Relaxed surfaces of Zr3CuN (Cmcm)

Miller indices refer to the conventional cell with roughly a = 3.3 Å, b = 11.3 Å, c = 8.9 Å. A slab's termination, or an adsorbate's site, needn't be the most stable one. Unless it was free, the lattice is the bulk crystal's, which may come from another functional.

A (130) slab (10 Cu, 10 N and 30 Zr atoms), relaxed in r2SCAN:
50
Lattice="7.5125 0 0 0 8.8636 0 0 0 26.2083" pbc="T T F"
Cu 2.058 6.648 7.637
Zr 4.791 6.648 7.853
Zr 7.424 4.905 7.955
Zr 7.424 8.39 7.955
N 5.317 -0.001 8.118
N 5.317 4.433 8.118
Zr 3.176 0.497 8.463
Zr 3.176 3.935 8.463
Cu 1.004 2.216 8.606
Zr 5.783 2.216 8.691
Cu 7.46 6.648 9.902
Zr 2.662 6.648 10.155
Zr 5.304 4.931 10.408
Zr 5.304 8.364 10.408
N 3.09 0.015 10.62
N 3.09 4.417 10.62
Zr 0.881 0.494 10.855
Zr 0.881 3.938 10.855
Zr 3.608 2.216 11.033
Cu 6.302 2.216 11.327
Cu 5.13 6.648 12.532
Zr 0.372 6.648 12.654
Zr 3.03 4.901 12.794
Zr 3.03 8.394 12.794
N 0.867 0 13.104
N 0.867 4.432 13.104
Zr 6.217 0.469 13.414
Zr 6.217 3.963 13.414
Zr 1.362 2.216 13.555
Cu 4.117 2.216 13.677
Cu 2.944 6.648 14.882
Zr 5.639 6.648 15.175
Zr 0.853 4.926 15.353
Zr 0.853 8.37 15.353
N 6.157 4.447 15.589
N 6.157 8.849 15.589
Zr 3.942 0.5 15.8
Zr 3.942 3.932 15.8
Zr 6.585 2.216 16.053
Cu 1.787 2.216 16.307
Zr 3.464 6.648 17.518
Cu 0.73 6.648 17.602
Zr 6.07 4.929 17.746
Zr 6.07 8.367 17.746
N 3.929 0.001 18.09
N 3.929 4.431 18.09
Zr 1.823 0.473 18.254
Zr 1.823 3.959 18.254
Zr 4.456 2.216 18.355
Cu 7.189 2.216 18.571

A (010) slab (6 Cu, 6 N and 18 Zr atoms), relaxed in r2SCAN with the first 14 atoms held:
30
Lattice="3.3308 0 0 0 8.8636 0 0 0 30.4795" pbc="T T F"
Cu 1.665 2.216 11.736
Cu 0 6.648 11.759
Zr 1.665 4.918 13.11
Zr 1.665 8.378 13.11
Zr 0 2.216 13.901
N 0 0 14.553
N 0 4.432 14.553
Zr 0 6.648 15.205
Zr 1.665 0.486 15.995
Zr 1.665 3.946 15.995
Cu 0 2.216 17.347
Cu 1.665 6.648 17.369
Zr 0 4.918 18.721
Zr 0 8.378 18.721
Zr 0 4.987 7.569
Zr 0 8.308 7.569
Zr 1.665 2.216 8.293
N 1.665 4.462 8.918
N 1.665 8.834 8.918
Zr 1.665 6.648 9.632
Zr 0 0.498 10.351
Zr 0 3.933 10.351
Zr 1.665 2.216 19.46
N 1.665 0.031 20.188
N 1.665 4.4 20.188
Zr 1.665 6.648 20.759
Zr 0 0.535 21.582
Zr 0 3.897 21.582
Cu 0 6.648 22.807
Cu 1.665 2.216 23.133

A (011) slab (6 Cu, 6 N and 18 Zr atoms), relaxed in r2SCAN:
30
Lattice="3.3308 0 0 0 14.2992 0 0 0 24.6246" pbc="T T F"
Zr 1.665 10.776 7.74
Zr 0 13.441 7.682
Zr 0 2.987 8.393
Cu 1.665 0.87 8.832
N 1.665 4.407 8.764
Cu 1.665 8.125 8.844
N 0 11.609 8.913
Zr 0 5.842 9.307
Zr 0 9.74 10.239
Zr 1.665 12.424 10.212
Zr 0 0.843 11.032
Zr 1.665 3.544 10.979
Zr 1.665 7.384 11.715
Cu 0 5.28 12.233
N 1.665 1.655 12.312
N 0 8.805 12.312
Cu 0 12.33 12.391
Zr 1.665 10.226 12.91
Zr 0 2.468 13.593
Zr 1.665 14.066 13.646
Zr 1.665 5.186 14.412
Zr 0 7.87 14.386
Zr 0 11.768 15.317
N 0 6.001 15.711
Cu 1.665 2.44 15.793
Cu 1.665 9.485 15.78
N 1.665 13.203 15.861
Zr 0 0.324 16.232
Zr 0 4.168 16.943
Zr 1.665 6.834 16.884

A (001) slab (4 Cu, 4 N and 12 Zr atoms), relaxed in r2SCAN with the first 10 atoms held:
20
Lattice="3.3308 0 0 1.6654 5.6103 0 0 0 30.9975" pbc="T T F"
Zr 3.331 4.168 11.932
N 0 0 12.418
Zr 1.665 1.443 12.904
Cu 3.331 2.794 14.634
Zr 1.665 4.958 14.634
Zr 1.665 1.443 16.364
N 0 0 16.85
Zr 3.331 4.168 17.336
Zr 3.331 0.652 19.066
Cu 1.665 2.816 19.066
Zr 1.665 1.543 7.616
N 3.331 0.15 7.938
Zr 3.331 4.31 8.425
Cu 1.665 2.898 10.115
Zr 3.331 0.698 10.241
Zr 3.331 4.16 20.797
N 1.665 5.607 21.243
Zr 1.665 1.463 21.773
Cu 3.331 2.9 23.375
Zr 1.665 5.131 23.389
